Relaxed structures: Sr3Al2Sn4

In Sr3Al2Sn4, one Al atom in 6 was replaced by Ga or In. All runs used one cell of 27 atoms, in which the atoms and the lattice relaxed.

Sr3Al2Sn4 (C2/m), relaxed in r2SCAN (VASP):
{"group": "C2/m", "cell": {"a": 13.22, "b": 4.518, "c": 9.52, "beta": 109.83}, "sites": [["Al", "4i", 0.2077, 0.5, 0.3543], ["Sn", "4i", 0.1017, 0, 0.3886], ["Sn", "4i", 0.2058, 0.5, 0.0589], ["Sr", "2a", 0, 0, 0], ["Sr", "4i", 0.1128, 0.5, 0.6866]]}

Sr3Al2Sn4 (C2/m), relaxed in PBEsol (VASP):
{"group": "C2/m", "cell": {"a": 12.833, "b": 4.527, "c": 9.404, "beta": 109.02}, "sites": [["Al", "4i", 0.2076, 0.5, 0.3591], ["Sn", "4i", 0.0968, 0, 0.3886], ["Sn", "4i", 0.2069, 0.5, 0.0619], ["Sr", "2a", 0, 0, 0], ["Sr", "4i", 0.1142, 0.5, 0.6882]]}

Sr3Al2Sn4 (C2/m), relaxed in MS1 (VASP):
{"group": "C2/m", "cell": {"a": 13.092, "b": 4.549, "c": 9.531, "beta": 108.98}, "sites": [["Al", "4i", 0.2085, 0.5, 0.3565], ["Sn", "4i", 0.1009, 0, 0.3899], ["Sn", "4i", 0.2076, 0.5, 0.0611], ["Sr", "2a", 0, 0, 0], ["Sr", "4i", 0.1132, 0.5, 0.6887]]}

Ga substituting for Al in Sr3Al2Sn4 (C2/m), 1 in 6, relaxed in r2SCAN (VASP):
27
Lattice="6.5774 -6.7872 0.0024 -6.5774 -6.7872 -0.0024 3.1829 0 -8.9887" pbc="T T T"
Sr 3.196 -9.051 -8.975
Sr 3.196 -4.524 -8.975
Sn -0.873 -9.049 -8.457
Sn 5.718 -6.787 -8.454
Sn -0.873 -4.526 -8.457
Sr 0.711 -11.311 -6.184
Sr 0.711 -2.263 -6.184
Sr 0.671 -6.787 -6.139
Al -1.799 -9.065 -5.813
Al 4.792 -6.787 -5.797
Al -1.799 -4.509 -5.813
Sn 3.272 -9.04 -5.486
Sn -3.291 -6.787 -5.544
Sn 3.272 -4.534 -5.486
Sn -0.12 -9.028 -3.489
Sn 6.501 -6.787 -3.506
Sn -0.12 -4.546 -3.489
Al 4.985 -9.049 -3.196
Ga -1.672 -6.787 -3.151
Al 4.985 -4.526 -3.196
Sr 2.51 -11.323 -2.82
Sr 2.482 -6.787 -2.81
Sr 2.51 -2.252 -2.82
Sn 4.059 -9.055 -0.542
Sn -2.517 -6.787 -0.491
Sn 4.059 -4.52 -0.542
Sr 6.574 -6.787 -0.024

Ga substituting for Al in Sr3Al2Sn4 (C2/m), 1 in 6, relaxed in PBEsol (VASP):
27
Lattice="6.3905 -6.7994 0.0289 -6.3905 -6.7994 -0.0289 3.0562 0 -8.9039" pbc="T T T"
Sr 3.072 -9.068 -8.882
Sr 3.072 -4.53 -8.882
Sn -0.884 -9.057 -8.366
Sn -0.884 -4.541 -8.366
Sn 5.526 -6.799 -8.342
Sr 0.653 -11.331 -6.146
Sr 0.61 -6.799 -6.102
Sr 0.653 -2.268 -6.146
Al -1.788 -9.085 -5.729
Al 4.615 -6.799 -5.699
Al -1.788 -4.513 -5.729
Sn -3.28 -6.799 -5.523
Sn 3.089 -9.054 -5.416
Sn 3.089 -4.545 -5.416
Sn -0.064 -9.05 -3.463
Sn 6.369 -6.799 -3.465
Sn -0.064 -4.549 -3.463
Al 4.848 -9.062 -3.184
Ga -1.615 -6.799 -3.189
Al 4.848 -4.536 -3.184
Sr 2.437 -11.344 -2.772
Sr 2.411 -6.799 -2.76
Sr 2.437 -2.255 -2.772
Sn 3.938 -9.077 -0.543
Sn -2.44 -6.799 -0.529
Sn 3.938 -4.521 -0.543
Sr 6.38 -6.799 -0.011

In substituting for Al in Sr3Al2Sn4 (C2/m), 1 in 6, relaxed in r2SCAN (VASP):
27
Lattice="6.6303 -6.8056 -0.0245 -6.6303 -6.8056 0.0245 3.2475 0 -9.0185" pbc="T T T"
Sn -0.884 -9.105 -8.462
Sn 5.763 -6.806 -8.512
Sn -0.884 -4.506 -8.462
Sr 0.752 -11.364 -6.212
Sr 0.752 -2.247 -6.212
Sr 0.699 -6.806 -6.126
Al -1.776 -9.107 -5.807
Al 4.855 -6.806 -5.839
Al -1.776 -4.504 -5.807
Sn -3.269 -6.806 -5.575
Sn 3.326 -9.06 -5.522
Sn 3.326 -4.551 -5.522
Sn -0.013 -9.172 -3.532
Sn 6.556 -6.806 -3.542
Sn -0.013 -4.439 -3.532
Al 5.024 -9.054 -3.214
Al 5.024 -4.557 -3.214
In -1.563 -6.806 -3.085
Sr 2.529 -11.346 -2.825
Sr 2.515 -6.806 -2.831
Sr 2.529 -2.265 -2.825
Sn 4.078 -9.07 -0.558
Sn 4.078 -4.541 -0.558
Sn -2.596 -6.806 -0.368
Sr 6.622 -6.806 -0.079
Sr -0.028 -9.068 -0.013
Sr -0.028 -4.543 -0.013

In substituting for Al in Sr3Al2Sn4 (C2/m), 1 in 6, relaxed in PBEsol (VASP):
27
Lattice="6.4302 -6.8201 -0.0028 -6.4302 -6.8201 0.0028 3.1202 0 -8.9393" pbc="T T T"
Sn -0.895 -9.128 -8.367
Sn 5.568 -6.82 -8.406
Sn -0.895 -4.512 -8.367
Sr 0.699 -11.394 -6.177
Sr 0.699 -2.246 -6.177
Sr 0.639 -6.82 -6.095
Al -1.754 -9.131 -5.716
Al 4.668 -6.82 -5.745
Al -1.754 -4.509 -5.716
Sn 3.138 -9.081 -5.469
Sn -3.236 -6.82 -5.536
Sn 3.138 -4.559 -5.469
Sn 0.055 -9.194 -3.513
Sn 6.408 -6.82 -3.5
Sn 0.055 -4.446 -3.513
Al 4.878 -9.078 -3.214
Al 4.878 -4.562 -3.214
In -1.482 -6.82 -3.091
Sr 2.465 -11.384 -2.779
Sr 2.45 -6.82 -2.793
Sr 2.465 -2.256 -2.779
Sn 3.942 -9.095 -0.569
Sn 3.942 -4.545 -0.569
Sn -2.543 -6.82 -0.397
Sr 6.412 -6.82 -0.06
Sr -0.034 -9.08 -0.022
Sr -0.034 -4.56 -0.022

In substituting for Al in Sr3Al2Sn4 (C2/m), 1 in 6, relaxed in MS1 (VASP):
27
Lattice="6.5499 -6.8585 0.0146 -6.5499 -6.8585 -0.0146 3.1548 0 -9.0535" pbc="T T T"
Sn -0.928 -9.154 -8.492
Sn 5.7 -6.858 -8.489
Sn -0.928 -4.563 -8.492
Sr 0.706 -11.45 -6.264
Sr 0.706 -2.267 -6.264
Sr 0.665 -6.858 -6.191
Al -1.78 -9.171 -5.818
Al 4.753 -6.858 -5.822
Al -1.78 -4.546 -5.818
Sn -3.273 -6.858 -5.623
Sn 3.234 -9.145 -5.519
Sn 3.234 -4.572 -5.519
Sn -0.005 -9.247 -3.569
Sn -0.005 -4.47 -3.569
Sn 6.474 -6.858 -3.543
Al 4.942 -9.126 -3.217
In -1.554 -6.858 -3.158
Al 4.942 -4.591 -3.217
Sr 2.482 -11.444 -2.807
Sr 2.467 -6.858 -2.801
Sr 2.482 -2.273 -2.807
Sn 4.002 -9.173 -0.553
Sn 4.002 -4.544 -0.553
Sn -2.599 -6.858 -0.437
Sr 6.505 -6.858 -0.057
Sr -0.018 -9.122 -0.014
Sr -0.018 -4.595 -0.014
